Relaxed structures: P6/mmm YCu5(10-10) on R-3 CaPtF6(01-12)

3 cells of YCu5(10-10) on 2 of CaPtF6(01-12), with [1-210] along [2-1-10]; the film is strained by +1.5% and −4.0% in the plane and +1.6% along its normal. The learned potential PET-MAD placed the film on the substrate, for up to three pairs of terminations. DFT then relaxed up to 6 Å on each side of the interface, with the rest of the substrate held and the rest of the film rigid, and the same atoms of each slab alone.

The interface (10 Ca, 45 Cu, 60 F, 10 Pt and 9 Y atoms), relaxed in r2SCAN+rVV10:
134
Lattice="5.0675 0 0 0 11.555 0 0 0 44.8" pbc="T T F"
F 3.464 0.217 6.787
F 3.464 5.995 6.787
F 1.885 3.914 7.804
F 1.885 9.692 7.804
F 1.065 0.809 7.856
F 1.065 6.587 7.856
Pt 2.625 5.602 8.451
Pt 2.625 11.379 8.451
Ca 0.141 2.684 8.579
Ca 0.141 8.461 8.579
F 4.182 4.605 9.033
F 4.182 10.383 9.033
F 3.348 1.51 9.094
F 3.348 7.287 9.094
F 1.783 5.184 10.19
F 1.783 10.961 10.19
F 0.885 2.327 10.613
F 0.885 8.105 10.613
F 3.521 2.965 11.645
F 3.521 8.743 11.645
F 4.359 0.303 11.685
F 4.359 6.08 11.685
Pt 0 1.999 12.312
Ca 2.534 4.888 12.312
Pt 0 7.776 12.312
Ca 2.534 10.665 12.312
F 0.708 3.704 12.93
F 0.708 9.482 12.93
F 1.564 1.044 12.971
F 1.564 6.822 12.971
F 4.212 1.666 14.029
F 4.212 7.443 14.029
F 3.389 4.555 14.379
F 3.389 10.332 14.379
F 0.97 5.176 15.437
F 0.97 10.954 15.437
F 1.825 2.516 15.477
F 1.825 8.294 15.477
Ca 0 1.333 16.096
Pt 2.534 4.221 16.096
Ca 0 7.11 16.096
Pt 2.534 9.999 16.096
F 3.242 0.149 16.715
F 3.242 5.926 16.715
F 4.098 3.267 16.755
F 4.098 9.044 16.755
F 1.678 3.888 17.813
F 1.678 9.665 17.813
F 0.856 1 18.163
F 0.856 6.777 18.163
F 3.504 1.621 19.221
F 3.504 7.398 19.221
F 4.359 4.739 19.262
F 4.359 10.516 19.262
Ca 2.594 9.342 19.733
Ca 2.579 3.537 19.804
Pt 0.056 0.792 19.929
Pt 0.005 6.482 19.928
F 0.717 8.301 20.614
F 1.493 5.446 20.692
F 1.574 11.23 20.681
F 0.73 2.734 20.769
F 4.327 0.539 21.716
F 4.336 6.183 21.745
F 3.169 3.617 21.908
F 3.148 9.219 21.852
Ca 0.103 10.016 22.03
Ca 0.131 4.081 22.395
F 1.353 10.95 23.824
F 1.449 2.417 23.91
F 0.126 8.702 23.899
Pt 2.696 0.858 23.972
F 3.929 10.87 24.004
F 4.092 2.216 24.133
F 1.785 6.589 24.062
Pt 3.493 7.63 24.122
F 4.504 4.602 24.587
F 1.625 4.497 25.477
Y 0.334 6.331 25.695
Y 0.155 10.142 25.663
F 0.449 0.676 25.938
Y 0.316 2.786 25.868
F 1.1 8.293 26.177
Cu 2.859 0.638 26.53
Cu 3.183 8.285 26.497
Cu 3.192 4.51 26.604
Cu 3.074 2.547 27.915
Cu 3.102 10.25 27.857
Cu 3.175 6.419 27.982
Cu 4.337 0.621 28.619
Cu 4.451 4.464 28.557
Cu 4.388 8.366 28.633
Cu 1.877 0.608 28.715
Cu 1.907 4.494 28.709
Cu 1.93 8.34 28.745
Cu 0.595 2.543 29.211
Cu 0.594 6.416 29.203
Cu 0.579 10.263 29.247
Cu 0.541 0.637 30.764
Y 3.11 2.55 30.781
Cu 0.537 4.482 30.759
Y 3.106 6.419 30.787
Cu 0.551 8.33 30.771
Y 3.102 10.261 30.773
Cu 0.559 2.558 32.239
Cu 0.559 6.41 32.239
Cu 0.559 10.261 32.239
Cu 1.825 0.632 32.971
Cu 4.359 0.632 32.971
Cu 1.825 4.484 32.971
Cu 4.359 4.484 32.971
Cu 1.825 8.335 32.971
Cu 4.359 8.335 32.971
Cu 3.091 2.558 33.666
Cu 3.091 6.409 33.666
Cu 3.091 10.261 33.666
Cu 3.089 0.632 35.127
Cu 3.089 4.484 35.127
Cu 3.089 8.335 35.127
Y 0.557 2.559 35.166
Y 0.557 6.41 35.166
Y 0.557 10.262 35.166
Cu 3.089 2.557 36.701
Cu 3.089 6.409 36.701
Cu 3.089 10.261 36.701
Cu 1.768 0.631 37.192
Cu 4.41 0.632 37.192
Cu 1.768 4.483 37.192
Cu 4.41 4.484 37.192
Cu 1.768 8.335 37.192
Cu 4.41 8.335 37.192
Cu 0.554 2.557 37.944
Cu 0.554 6.409 37.944
Cu 0.554 10.261 37.944

The strained slab of P6/mmm YCu5(10-10) alone (45 Cu and 9 Y atoms), relaxed in r2SCAN+rVV10:
54
Lattice="5.0675 0 0 0 11.555 0 0 0 25.6" pbc="T T F"
Cu 2.596 0.643 7.024
Cu 2.596 4.494 7.024
Cu 2.596 8.346 7.024
Y 0.067 2.567 7.062
Y 0.067 6.419 7.062
Y 0.067 10.271 7.062
Cu 2.601 2.569 8.458
Cu 2.601 6.42 8.458
Cu 2.601 10.272 8.458
Cu 1.318 0.643 9.166
Cu 3.883 0.643 9.165
Cu 1.318 4.495 9.166
Cu 3.883 4.495 9.165
Cu 1.318 8.346 9.166
Cu 3.883 8.346 9.165
Cu 0.067 2.569 9.911
Cu 0.067 6.42 9.911
Cu 0.067 10.272 9.911
Cu 0.066 0.643 11.377
Y 2.601 2.569 11.366
Cu 0.066 4.495 11.377
Y 2.601 6.42 11.366
Cu 0.066 8.346 11.377
Y 2.601 10.272 11.366
Cu 0.068 2.569 12.832
Cu 0.068 6.42 12.832
Cu 0.068 10.272 12.832
Cu 1.334 0.643 13.564
Cu 3.868 0.643 13.564
Cu 1.334 4.495 13.564
Cu 3.868 4.495 13.564
Cu 1.334 8.346 13.564
Cu 3.868 8.346 13.564
Cu 2.599 2.568 14.259
Cu 2.599 6.42 14.259
Cu 2.599 10.272 14.259
Cu 2.598 0.643 15.72
Cu 2.598 4.494 15.72
Cu 2.598 8.346 15.72
Y 0.066 2.57 15.759
Y 0.066 6.421 15.759
Y 0.066 10.273 15.759
Cu 2.598 2.568 17.294
Cu 2.598 6.42 17.294
Cu 2.598 10.271 17.294
Cu 1.276 0.642 17.785
Cu 3.919 0.642 17.785
Cu 1.276 4.494 17.785
Cu 3.919 4.494 17.785
Cu 1.276 8.345 17.785
Cu 3.919 8.346 17.785
Cu 0.063 2.568 18.537
Cu 0.063 6.42 18.537
Cu 0.063 10.271 18.537
